Relaxed structures: P63mc CdSe(10-10) on Pnma PbBi2S4(100)

4 cells of CdSe(10-10) on 2 of PbBi2S4(100), with [1-21-3] along [010]; the film is strained by +1.2% and −4.0% in the plane and +1.7% along its normal. The learned potential PET-MAD placed the film on the substrate, for up to three pairs of terminations. DFT then relaxed up to 6 Å on each side of the interface, with the rest of the substrate held and the rest of the film rigid, and the same atoms of each slab alone.

The interface (32 Bi, 48 Cd, 16 Pb, 64 S and 48 Se atoms), relaxed in r2SCAN+rVV10:
208
Lattice="8.1635 0 0 0 14.526 0 0 0 60.48" pbc="T T F"
S 3.057 9.945 7.754
S 7.139 9.945 7.754
S 1.007 2.711 8.152
S 5.088 2.711 8.152
Pb 3.105 4.822 8.221
Pb 7.187 4.822 8.221
Pb 1.017 11.632 8.527
Pb 5.098 11.632 8.527
S 1.011 6.89 9.142
S 5.093 6.89 9.142
Bi 3.077 1.615 9.849
Bi 7.159 1.615 9.849
Bi 3.063 8.67 10.009
Bi 7.145 8.67 10.009
S 3.061 13.265 10.3
S 7.142 13.265 10.3
S 3.063 4.171 10.865
S 7.145 4.171 10.865
S 1.014 10.339 11.015
S 5.095 10.339 11.015
S 1.015 1.335 11.732
S 5.097 1.335 11.732
Bi 1.02 5.76 11.844
Bi 5.102 5.76 11.844
Bi 1.015 13.184 12.148
Bi 5.096 13.184 12.148
S 3.061 7.442 12.949
S 7.143 7.442 12.949
S 3.061 11.62 13.813
S 7.143 11.62 13.813
Pb 1.02 9.476 13.927
Pb 5.102 9.476 13.927
Pb 3.061 2.213 13.979
Pb 7.143 2.213 13.979
S 1.02 4.357 14.093
S 5.102 4.357 14.093
S 1.02 0.179 14.957
S 5.102 0.179 14.957
Bi 3.061 5.847 15.69
Bi 7.143 5.847 15.69
Bi 3.061 12.946 16.099
Bi 7.143 12.946 16.099
S 3.061 8.591 16.264
S 7.143 8.591 16.264
S 3.061 3.098 16.686
S 7.143 3.098 16.686
S 1.02 11.428 17.096
S 5.102 11.428 17.096
S 1.02 5.936 17.518
S 5.102 5.936 17.518
Bi 1.02 1.58 17.683
Bi 5.102 1.58 17.683
Bi 1.02 8.679 18.092
Bi 5.102 8.679 18.092
S 3.061 14.347 18.825
S 7.143 14.347 18.825
S 3.061 10.169 19.689
S 7.143 10.169 19.689
Pb 1.02 12.313 19.803
Pb 5.102 12.313 19.803
Pb 3.061 5.05 19.855
Pb 7.143 5.05 19.855
S 1.02 2.906 19.969
S 5.102 2.906 19.969
S 1.02 7.084 20.833
S 5.102 7.084 20.833
Bi 3.061 1.416 21.566
Bi 7.143 1.416 21.566
Bi 3.061 8.843 21.976
Bi 7.143 8.843 21.976
S 3.061 13.199 22.14
S 7.143 13.199 22.14
S 3.061 4.165 22.562
S 7.143 4.165 22.562
S 1.02 10.361 22.972
S 5.102 10.361 22.972
S 1.02 1.327 23.394
S 5.102 1.327 23.394
Bi 1.02 5.683 23.559
Bi 5.102 5.683 23.559
Bi 1.02 13.11 23.968
Bi 5.102 13.11 23.968
S 3.061 7.442 24.702
S 7.143 7.442 24.702
S 3.051 11.611 25.507
Pb 5.081 9.439 25.612
Pb 1.059 9.457 25.604
S 7.151 11.694 25.584
Pb 3.059 2.344 25.71
Pb 7.11 2.268 25.835
S 5.111 4.395 25.828
S 1.021 4.377 25.891
S 1.008 0.405 26.995
S 5.157 0.244 27.242
Bi 7.123 5.6 27.716
Bi 3.137 5.704 27.745
Bi 3.001 12.909 27.954
Bi 7.162 12.946 27.977
S 3.125 8.654 28.116
S 7.03 8.715 28.125
S 3.309 3.088 28.33
S 6.985 3.119 28.469
S 1.086 11.456 29.203
S 5.053 11.691 29.191
Bi 1.134 1.781 29.338
S 1.041 5.913 29.372
S 5.133 6.059 29.622
Bi 0.994 8.621 29.736
Bi 5.016 1.246 29.854
Bi 5.17 9.157 29.855
S 2.797 14.371 30.241
S 7.432 14.52 30.331
Cd 0.831 12.492 31.586
Se 2.723 3.393 31.919
Cd 4.896 4.876 31.891
Se 6.944 10.667 31.985
Se 0.874 7.282 32.43
Se 5.029 0.122 32.646
Cd 7.36 1.194 32.806
Cd 3.017 8.516 33.097
Se 6.901 3.706 33.306
Se 2.753 11.042 33.268
Cd 5.181 12.123 33.264
Cd 1.134 4.852 33.377
Se 5.071 7.071 33.531
Cd 3.054 1.456 33.652
Cd 7.207 8.712 33.677
Se 1.076 14.227 33.68
Cd 2.203 10.555 35.849
Cd 6.244 3.237 35.865
Se 1.82 5.412 35.891
Se 5.845 12.63 35.861
Cd 4.088 6.759 36.012
Se 3.978 1.883 36.062
Se 8.098 9.145 36.068
Cd 8.084 13.986 36.054
Se 7.978 1.808 37.29
Cd 2.082 3.179 37.254
Se 5.937 5.439 37.29
Cd 0.041 6.81 37.254
Se 3.896 9.071 37.29
Cd 6.164 10.442 37.254
Se 1.856 12.702 37.29
Cd 4.123 14.073 37.254
Se 2.875 3.628 39.737
Se 0.834 7.259 39.737
Se 6.957 10.891 39.737
Se 4.916 14.522 39.737
Cd 7.187 1.359 39.773
Cd 5.146 4.99 39.773
Cd 3.105 8.622 39.773
Cd 1.065 12.253 39.773
Cd 3.102 1.363 41.064
Se 6.958 3.623 41.1
Cd 1.061 4.995 41.064
Se 4.917 7.255 41.1
Cd 7.184 8.626 41.064
Se 2.876 10.886 41.1
Cd 5.143 12.257 41.064
Se 0.835 14.518 41.1
Se 3.896 1.812 43.547
Se 1.855 5.443 43.547
Se 7.977 9.075 43.547
Se 5.936 12.706 43.547
Cd 6.167 3.175 43.584
Cd 4.126 6.806 43.584
Cd 2.085 10.438 43.584
Cd 0.044 14.069 43.584
Se 7.978 1.808 44.91
Cd 2.082 3.179 44.874
Se 5.937 5.439 44.91
Cd 0.041 6.81 44.874
Se 3.896 9.071 44.91
Cd 6.164 10.442 44.874
Se 1.856 12.702 44.91
Cd 4.123 14.073 44.874
Cd 7.187 1.359 47.394
Se 2.875 3.628 47.357
Cd 5.146 4.99 47.394
Se 0.834 7.259 47.357
Cd 3.105 8.622 47.394
Se 6.957 10.891 47.357
Cd 1.065 12.253 47.394
Se 4.916 14.522 47.357
Cd 3.057 1.338 48.625
Cd 1.016 4.969 48.625
Cd 7.139 8.601 48.625
Cd 5.098 12.232 48.625
Se 6.919 3.601 48.759
Se 4.878 7.232 48.759
Se 2.837 10.864 48.759
Se 0.797 14.495 48.759
Se 3.842 1.77 51.123
Se 1.801 5.401 51.123
Se 7.923 9.033 51.123
Se 5.883 12.664 51.123
Cd 6.152 3.192 51.3
Cd 4.111 6.824 51.3
Cd 2.07 10.455 51.3
Cd 0.029 14.087 51.3
Cd 1.619 2.906 51.827
Cd 7.741 6.537 51.827
Cd 5.7 10.169 51.827
Cd 3.659 13.8 51.827
Se 7.763 1.708 52.726
Se 5.722 5.339 52.726
Se 3.681 8.971 52.726
Se 1.64 12.602 52.726

The strained slab of P63mc CdSe(10-10) alone (48 Cd and 48 Se atoms), relaxed in r2SCAN+rVV10:
96
Lattice="8.1635 0 0 0 14.526 0 0 0 34.56" pbc="T T F"
Se 2.65 3.525 6.879
Se 0.611 7.156 6.879
Se 6.734 10.787 6.88
Se 4.691 14.42 6.879
Cd 6.707 1.104 7.772
Cd 4.666 4.735 7.772
Cd 2.627 8.367 7.77
Cd 0.584 11.999 7.771
Cd 3.081 1.379 8.304
Cd 1.041 5.01 8.305
Cd 7.163 8.641 8.305
Cd 5.125 12.274 8.305
Se 6.89 3.598 8.479
Se 4.848 7.229 8.48
Se 2.812 10.862 8.478
Se 0.767 14.492 8.479
Se 3.846 1.792 10.846
Se 1.806 5.423 10.846
Se 7.928 9.055 10.846
Se 5.888 12.686 10.847
Cd 6.111 3.152 10.976
Cd 4.07 6.784 10.976
Cd 2.03 10.416 10.975
Cd 8.152 14.047 10.976
Se 7.97 1.811 12.245
Cd 2.073 3.182 12.209
Se 5.929 5.443 12.245
Cd 0.032 6.814 12.209
Se 3.888 9.074 12.245
Cd 6.155 10.445 12.209
Se 1.847 12.706 12.245
Cd 4.114 14.077 12.209
Se 4.907 0 14.692
Cd 7.179 1.362 14.729
Se 2.866 3.631 14.692
Cd 5.138 4.994 14.729
Se 0.826 7.263 14.692
Cd 3.097 8.625 14.729
Se 6.948 10.894 14.692
Cd 1.056 12.257 14.729
Cd 3.094 1.367 16.019
Cd 1.053 4.998 16.019
Cd 7.175 8.63 16.019
Cd 5.134 12.261 16.019
Se 6.949 3.627 16.056
Se 4.908 7.258 16.056
Se 2.867 10.89 16.056
Se 0.827 14.521 16.056
Se 3.887 1.815 18.502
Cd 6.158 3.178 18.539
Se 1.846 5.447 18.502
Cd 4.117 6.809 18.539
Se 7.969 9.078 18.502
Cd 2.076 10.441 18.539
Se 5.928 12.71 18.502
Cd 0.035 14.073 18.539
Cd 2.073 3.182 19.83
Cd 0.032 6.814 19.83
Cd 6.155 10.445 19.83
Cd 4.114 14.077 19.83
Se 7.97 1.811 19.866
Se 5.929 5.443 19.866
Se 3.888 9.074 19.866
Se 1.847 12.706 19.866
Se 4.907 0 22.313
Cd 7.179 1.362 22.349
Se 2.866 3.631 22.313
Cd 5.138 4.994 22.349
Se 0.826 7.263 22.313
Cd 3.097 8.625 22.349
Se 6.948 10.894 22.313
Cd 1.056 12.257 22.349
Cd 3.048 1.341 23.58
Cd 1.007 4.973 23.58
Cd 7.13 8.604 23.58
Cd 5.089 12.236 23.58
Se 6.911 3.604 23.714
Se 4.87 7.236 23.714
Se 2.829 10.867 23.714
Se 0.788 14.499 23.714
Se 3.833 1.773 26.078
Se 1.792 5.405 26.078
Se 7.915 9.036 26.078
Se 5.874 12.668 26.078
Cd 6.143 3.196 26.255
Cd 4.102 6.827 26.255
Cd 2.061 10.459 26.255
Cd 0.02 14.09 26.255
Cd 1.61 2.909 26.783
Cd 7.733 6.541 26.783
Cd 5.692 10.172 26.783
Cd 3.651 13.804 26.783
Se 7.755 1.711 27.681
Se 5.714 5.343 27.681
Se 3.673 8.974 27.681
Se 1.632 12.606 27.681

The interface (32 Bi, 48 Cd, 16 Pb, 64 S and 48 Se atoms), relaxed in r2SCAN+rVV10:
208
Lattice="8.1635 0 0 0 14.526 0 0 0 60.48" pbc="T T F"
S 1.018 0.078 7.609
S 5.099 0.078 7.609
Bi 3.055 5.809 8.35
Bi 7.137 5.809 8.35
Bi 3.056 13.04 8.494
Bi 7.138 13.04 8.494
S 3.061 8.533 8.619
S 7.143 8.533 8.619
S 3.061 3.069 8.733
S 7.142 3.069 8.733
S 1.021 11.366 9.618
S 5.103 11.366 9.618
Bi 1.02 1.684 9.792
Bi 5.102 1.684 9.792
S 1.016 5.821 9.962
S 5.098 5.821 9.962
Bi 1.023 8.879 10.398
Bi 5.105 8.879 10.398
S 3.06 14.204 10.836
S 7.141 14.204 10.836
S 3.06 10.175 12.193
S 7.142 10.175 12.193
Pb 1.023 12.296 12.184
Pb 5.104 12.296 12.184
S 1.018 2.831 12.446
S 5.099 2.831 12.446
Pb 3.072 4.955 12.443
Pb 7.153 4.955 12.443
S 1.02 7.084 13.332
S 5.102 7.084 13.332
Bi 3.061 1.416 14.066
Bi 7.143 1.416 14.066
Bi 3.061 8.843 14.475
Bi 7.143 8.843 14.475
S 3.061 13.199 14.64
S 7.143 13.199 14.64
S 3.061 4.165 15.062
S 7.143 4.165 15.062
S 1.02 10.361 15.472
S 5.102 10.361 15.472
S 1.02 1.327 15.894
S 5.102 1.327 15.894
Bi 1.02 5.683 16.058
Bi 5.102 5.683 16.058
Bi 1.02 13.11 16.468
Bi 5.102 13.11 16.468
S 3.061 7.442 17.201
S 7.143 7.442 17.201
S 3.061 11.62 18.065
S 7.143 11.62 18.065
Pb 3.061 2.213 18.231
Pb 7.143 2.213 18.231
Pb 1.02 9.476 18.179
Pb 5.102 9.476 18.179
S 1.02 4.357 18.345
S 5.102 4.357 18.345
S 1.02 0.179 19.209
S 5.102 0.179 19.209
Bi 3.061 5.847 19.942
Bi 7.143 5.847 19.942
Bi 3.061 12.946 20.352
Bi 7.143 12.946 20.352
S 3.061 8.591 20.516
S 7.143 8.591 20.516
S 3.061 3.098 20.938
S 7.143 3.098 20.938
S 1.02 11.428 21.348
S 5.102 11.428 21.348
S 1.02 5.936 21.77
S 5.102 5.936 21.77
Bi 1.02 1.58 21.935
Bi 5.102 1.58 21.935
Bi 1.02 8.679 22.344
Bi 5.102 8.679 22.344
S 3.061 14.347 23.077
S 7.143 14.347 23.077
S 3.061 10.169 23.941
S 7.143 10.169 23.941
Pb 3.061 5.05 24.107
Pb 7.143 5.05 24.107
Pb 1.02 12.313 24.055
Pb 5.102 12.313 24.055
S 1.02 2.906 24.221
S 5.102 2.906 24.221
S 1.02 7.084 25.085
S 5.102 7.084 25.085
Bi 3.079 1.333 25.723
Bi 7.17 1.267 25.787
Bi 7.122 8.82 26.226
Bi 3.018 8.827 26.26
S 2.926 13.15 26.355
S 7.331 13.187 26.372
S 7.14 4.176 26.823
S 3.042 4.094 26.866
S 5.04 10.313 27.222
S 1.038 10.373 27.383
S 5.144 1.257 27.556
S 1.043 1.342 27.667
Bi 5.146 5.614 27.849
Bi 1.021 5.714 27.805
Bi 5.197 13.009 28.204
Bi 1.247 13.286 28.35
S 7.118 7.443 28.878
S 2.949 7.521 28.9
Pb 3.162 2.504 29.423
Pb 5.14 9.225 29.836
Pb 0.964 9.238 29.868
Pb 7.144 2.513 29.976
S 1.038 4.315 30.045
S 6.735 11.728 30.049
S 5.133 4.302 30.06
S 3.424 13.862 30.058
Se 2.966 10.58 31.993
Se 0.553 14.116 32.05
Cd 5.238 12.042 32.073
Se 4.914 6.953 32.217
Cd 2.891 0.556 32.487
Cd 1.082 4.606 32.609
Se 7.065 3.163 32.745
Cd 7.019 8.059 33.078
Cd 1.145 11.922 33.39
Se 3.017 3.075 33.486
Cd 5.116 4.702 33.525
Cd 3.313 8.517 33.581
Se 7.006 10.579 33.618
Se 1.083 6.953 33.715
Se 4.942 14.059 33.722
Cd 7.267 0.792 33.833
Cd 2.276 2.808 36.031
Se 6.009 5.04 36.044
Se 1.875 12.253 35.971
Se 4.039 8.707 36.1
Cd 6.308 10.073 36.107
Se 0.007 1.435 36.189
Cd 0.121 6.378 36.153
Cd 4.126 13.591 36.195
Se 4.009 1.406 37.434
Cd 6.277 2.777 37.398
Se 1.969 5.037 37.434
Cd 4.236 6.408 37.398
Se 8.091 8.669 37.434
Cd 2.195 10.04 37.398
Se 6.05 12.3 37.434
Cd 0.154 13.671 37.398
Cd 3.218 0.957 39.918
Se 7.07 3.226 39.881
Cd 1.178 4.588 39.918
Se 5.029 6.857 39.881
Cd 7.3 8.22 39.918
Se 2.988 10.489 39.881
Cd 5.259 11.851 39.918
Se 0.947 14.12 39.881
Cd 7.297 0.961 41.208
Se 2.989 3.221 41.245
Cd 5.256 4.593 41.208
Se 0.948 6.853 41.245
Cd 3.215 8.224 41.208
Se 7.071 10.484 41.245
Cd 1.174 11.855 41.208
Se 5.03 14.116 41.245
Se 8.09 1.41 43.691
Cd 2.198 2.772 43.728
Se 6.049 5.041 43.691
Cd 0.157 6.404 43.728
Se 4.009 8.673 43.691
Cd 6.28 10.036 43.728
Se 1.968 12.304 43.691
Cd 4.239 13.667 43.728
Cd 6.277 2.777 45.019
Cd 4.236 6.408 45.019
Cd 2.195 10.04 45.019
Cd 0.154 13.671 45.019
Se 4.009 1.406 45.055
Se 1.969 5.037 45.055
Se 8.091 8.669 45.055
Se 6.05 12.3 45.055
Cd 3.218 0.957 47.538
Se 7.07 3.226 47.502
Cd 1.178 4.588 47.538
Se 5.029 6.857 47.502
Cd 7.3 8.22 47.538
Se 2.988 10.489 47.502
Cd 5.259 11.851 47.538
Se 0.947 14.12 47.502
Cd 7.252 0.936 48.769
Cd 5.211 4.567 48.769
Cd 3.17 8.199 48.769
Cd 1.129 11.831 48.769
Se 2.95 3.199 48.903
Se 0.91 6.83 48.903
Se 7.032 10.462 48.903
Se 4.991 14.093 48.903
Se 8.037 1.368 51.267
Se 5.996 4.999 51.267
Se 3.955 8.631 51.267
Se 1.914 12.262 51.267
Cd 2.183 2.79 51.444
Cd 0.142 6.422 51.444
Cd 6.264 10.053 51.444
Cd 4.224 13.685 51.444
Cd 5.813 2.504 51.972
Cd 3.772 6.135 51.972
Cd 1.732 9.767 51.972
Cd 7.854 13.398 51.972
Se 3.794 1.306 52.87
Se 1.754 4.937 52.87
Se 7.876 8.569 52.87
Se 5.835 12.2 52.87

The interface (32 Bi, 48 Cd, 16 Pb, 64 S and 48 Se atoms), relaxed in r2SCAN+rVV10:
208
Lattice="8.1635 0 0 0 14.526 0 0 0 60.48" pbc="T T F"
Pb 3.06 2.688 7.118
Pb 7.142 2.688 7.118
S 1.024 4.572 7.054
S 5.106 4.572 7.054
S 1.024 0.263 8.271
S 5.105 0.263 8.271
Bi 3.05 5.909 8.872
Bi 7.132 5.909 8.872
S 3.062 8.697 9.151
S 7.144 8.697 9.151
Bi 3.059 13.088 9.211
Bi 7.14 13.088 9.211
S 3.067 3.2 9.809
S 7.149 3.2 9.809
S 1.023 11.533 10.281
S 5.105 11.533 10.281
S 1.02 6.029 10.65
S 5.102 6.029 10.65
Bi 1.028 1.643 10.704
Bi 5.109 1.643 10.704
Bi 1.023 8.86 10.927
Bi 5.105 8.86 10.927
S 3.067 14.248 11.574
S 7.149 14.248 11.574
S 3.061 10.169 12.845
S 7.143 10.169 12.845
Pb 3.061 5.05 13.011
Pb 7.143 5.05 13.011
Pb 1.02 12.313 12.959
Pb 5.102 12.313 12.959
S 1.02 2.906 13.125
S 5.102 2.906 13.125
S 1.02 7.084 13.988
S 5.102 7.084 13.988
Bi 3.061 1.416 14.722
Bi 7.143 1.416 14.722
Bi 3.061 8.843 15.131
Bi 7.143 8.843 15.131
S 3.061 13.199 15.296
S 7.143 13.199 15.296
S 3.061 4.165 15.718
S 7.143 4.165 15.718
S 1.02 10.361 16.128
S 5.102 10.361 16.128
S 1.02 1.327 16.55
S 5.102 1.327 16.55
Bi 1.02 5.683 16.714
Bi 5.102 5.683 16.714
Bi 1.02 13.11 17.124
Bi 5.102 13.11 17.124
S 3.061 7.442 17.857
S 7.143 7.442 17.857
S 3.061 11.62 18.721
S 7.143 11.62 18.721
Pb 1.02 9.476 18.835
Pb 5.102 9.476 18.835
Pb 3.061 2.213 18.887
Pb 7.143 2.213 18.887
S 1.02 4.357 19.001
S 5.102 4.357 19.001
S 1.02 0.179 19.865
S 5.102 0.179 19.865
Bi 3.061 5.847 20.598
Bi 7.143 5.847 20.598
Bi 3.061 12.946 21.008
Bi 7.143 12.946 21.008
S 3.061 8.591 21.172
S 7.143 8.591 21.172
S 3.061 3.098 21.594
S 7.143 3.098 21.594
S 1.02 11.428 22.004
S 5.102 11.428 22.004
S 1.02 5.936 22.426
S 5.102 5.936 22.426
Bi 1.02 1.58 22.591
Bi 5.102 1.58 22.591
Bi 1.02 8.679 23
Bi 5.102 8.679 23
S 3.061 14.347 23.733
S 7.143 14.347 23.733
S 3.061 10.169 24.597
S 7.143 10.169 24.597
Pb 1.02 12.313 24.711
Pb 5.102 12.313 24.711
Pb 3.061 5.05 24.763
Pb 7.143 5.05 24.763
S 1.02 2.906 24.877
S 5.102 2.906 24.877
S 1.017 6.971 26.106
S 5.097 6.986 26.157
Bi 3.075 1.52 26.84
Bi 7.12 1.61 26.814
Bi 3.037 8.92 26.974
Bi 7.153 8.91 26.963
S 2.959 13.293 27.048
S 7.214 13.31 27.038
S 3.079 4.3 27.487
S 7.117 4.306 27.475
S 5.095 10.442 27.801
S 1.013 10.52 27.786
Bi 1.049 5.839 28.495
Bi 5.074 5.816 28.521
S 5.116 1.398 28.599
S 1.014 1.47 28.606
Bi 5.191 13.017 28.827
Bi 1.004 13.247 28.879
S 2.998 7.567 29.477
S 7.195 7.597 29.492
Pb 0.932 9.761 30.411
Pb 5.208 9.662 30.545
S 3.169 11.671 30.481
S 7.015 11.789 30.469
Se 3.043 2.497 32.511
Se 4.96 6.197 32.565
Se 0.813 13.633 32.681
Cd 3.013 12.292 32.915
Se 7.148 9.638 33.116
Cd 5.07 1.264 33.411
Cd 6.985 4.982 33.45
Cd 1.123 8.438 33.757
Cd 3.457 4.576 34.008
Cd 1.429 1.167 34.099
Cd 7.461 12.075 34.054
Se 7.214 2.509 34.202
Se 1.112 5.93 34.236
Cd 5.268 8.19 34.241
Se 3.19 9.869 34.214
Se 5.082 13.323 34.185
Se 2.104 0.645 36.62
Se 4.138 4.265 36.58
Se 0.037 11.543 36.606
Cd 6.402 2.895 36.706
Cd 0.318 6.496 36.715
Se 6.214 7.849 36.677
Cd 2.305 10.2 36.71
Cd 4.359 13.786 36.685
Se 6.207 0.618 38
Cd 2.351 2.879 37.964
Se 0.084 4.25 38
Cd 4.392 6.51 37.964
Se 2.125 7.881 38
Cd 6.433 10.142 37.964
Se 4.166 11.513 38
Cd 0.31 13.773 37.964
Se 3.144 2.43 40.447
Se 5.185 6.061 40.447
Se 7.226 9.693 40.447
Se 1.104 13.324 40.447
Cd 5.416 1.067 40.483
Cd 7.457 4.699 40.483
Cd 1.334 8.33 40.483
Cd 3.375 11.962 40.483
Cd 1.331 1.063 41.774
Se 7.227 2.434 41.81
Cd 3.372 4.694 41.774
Se 1.105 6.066 41.81
Cd 5.412 8.326 41.774
Se 3.145 9.697 41.81
Cd 7.453 11.957 41.774
Se 5.186 13.328 41.81
Se 2.124 0.614 44.257
Cd 6.436 2.883 44.294
Se 4.165 4.245 44.257
Cd 0.314 6.514 44.294
Se 6.206 7.877 44.257
Cd 2.354 10.146 44.294
Se 0.083 11.509 44.257
Cd 4.395 13.777 44.294
Se 6.207 0.618 45.621
Cd 2.351 2.879 45.584
Se 0.084 4.25 45.621
Cd 4.392 6.51 45.584
Se 2.125 7.881 45.621
Cd 6.433 10.142 45.584
Se 4.166 11.513 45.621
Cd 0.31 13.773 45.584
Cd 5.416 1.067 48.104
Se 3.144 2.43 48.067
Cd 7.457 4.699 48.104
Se 5.185 6.061 48.067
Cd 1.334 8.33 48.104
Se 7.226 9.693 48.067
Cd 3.375 11.962 48.104
Se 1.104 13.324 48.067
Cd 1.285 1.088 49.335
Cd 3.326 4.719 49.335
Cd 5.367 8.351 49.335
Cd 7.408 11.982 49.335
Se 7.189 2.456 49.469
Se 1.066 6.088 49.469
Se 3.107 9.719 49.469
Se 5.148 13.351 49.469
Se 2.07 0.656 51.833
Se 4.111 4.287 51.833
Se 6.152 7.919 51.833
Se 0.029 11.55 51.833
Cd 6.421 2.865 52.01
Cd 0.298 6.497 52.01
Cd 2.339 10.128 52.01
Cd 4.38 13.76 52.01
Cd 1.888 3.151 52.537
Cd 3.929 6.783 52.537
Cd 5.97 10.414 52.537
Cd 8.011 14.046 52.537
Se 5.992 0.718 53.436
Se 8.033 4.35 53.436
Se 1.91 7.981 53.436
Se 3.951 11.613 53.436
